Relaxed crystal structures

Dy3Co11B4 (P6/mmm), relaxed in r2SCAN:
{"group": "P6/mmm", "cell": {"a": 5.018, "c": 9.678}, "sites": [["Dy", "1a", 0, 0, 0], ["Dy", "2e", 0, 0, 0.3446], ["Co", "3g", 0.5, 0, 0.5], ["B", "4h", "1/3", "2/3", 0.3519], ["Co", "6i", 0.5, 0, 0.1996], ["Co", "2c", "1/3", "2/3", 0]]}

Ce3Co11B4 (P6/mmm), relaxed in r2SCAN:
{"group": "P6/mmm", "cell": {"a": 5.082, "c": 9.59}, "sites": [["Ce", "1a", 0, 0, 0], ["Ce", "2e", 0, 0, 0.3415], ["Co", "3g", 0.5, 0, 0.5], ["B", "4h", "1/3", "2/3", 0.3505], ["Co", "6i", 0.5, 0, 0.2035], ["Co", "2c", "1/3", "2/3", 0]]}

Zr3Co11B4 (P6/mmm), relaxed in r2SCAN:
{"group": "P6/mmm", "cell": {"a": 4.841, "c": 9.828}, "sites": [["Zr", "1a", 0, 0, 0], ["Zr", "2e", 0, 0, 0.3427], ["Co", "3g", 0.5, 0, 0.5], ["B", "4h", "1/3", "2/3", 0.35], ["Co", "6i", 0.5, 0, 0.1972], ["Co", "2c", "1/3", "2/3", 0]]}

Sc3Ni13B2 (P6/mmm), relaxed in r2SCAN:
{"group": "P6/mmm", "cell": {"a": 4.775, "c": 10.752}, "sites": [["Sc", "1a", 0, 0, 0], ["Sc", "2e", 0, 0, 0.3256], ["Ni", "3g", 0.5, 0, 0.5], ["Ni", "4h", "1/3", "2/3", 0.3199], ["Ni", "6i", 0.5, 0, 0.1344], ["B", "2c", "1/3", "2/3", 0]]}

Th3Co11B4 (P6/mmm), relaxed in r2SCAN:
{"group": "P6/mmm", "cell": {"a": 5.078, "c": 9.846}, "sites": [["Th", "1a", 0, 0, 0], ["Th", "2e", 0, 0, 0.339], ["Co", "3g", 0.5, 0, 0.5], ["B", "4h", "1/3", "2/3", 0.3496], ["Co", "6i", 0.5, 0, 0.2008], ["Co", "2c", "1/3", "2/3", 0]]}

Th3Ni13B2 (P6/mmm), relaxed in r2SCAN:
{"group": "P6/mmm", "cell": {"a": 4.967, "c": 10.996}, "sites": [["Th", "1a", 0, 0, 0], ["Th", "2e", 0, 0, 0.3333], ["Ni", "3g", 0.5, 0, 0.5], ["Ni", "4h", "1/3", "2/3", 0.3184], ["Ni", "6i", 0.5, 0, 0.1337], ["B", "2c", "1/3", "2/3", 0]]}

Sc3Co11B4 (P6/mmm), relaxed in r2SCAN:
{"group": "P6/mmm", "cell": {"a": 4.907, "c": 9.596}, "sites": [["Sc", "1a", 0, 0, 0], ["Sc", "2e", 0, 0, 0.3463], ["Co", "3g", 0.5, 0, 0.5], ["B", "4h", "1/3", "2/3", 0.3519], ["Co", "6i", 0.5, 0, 0.1997], ["Co", "2c", "1/3", "2/3", 0]]}
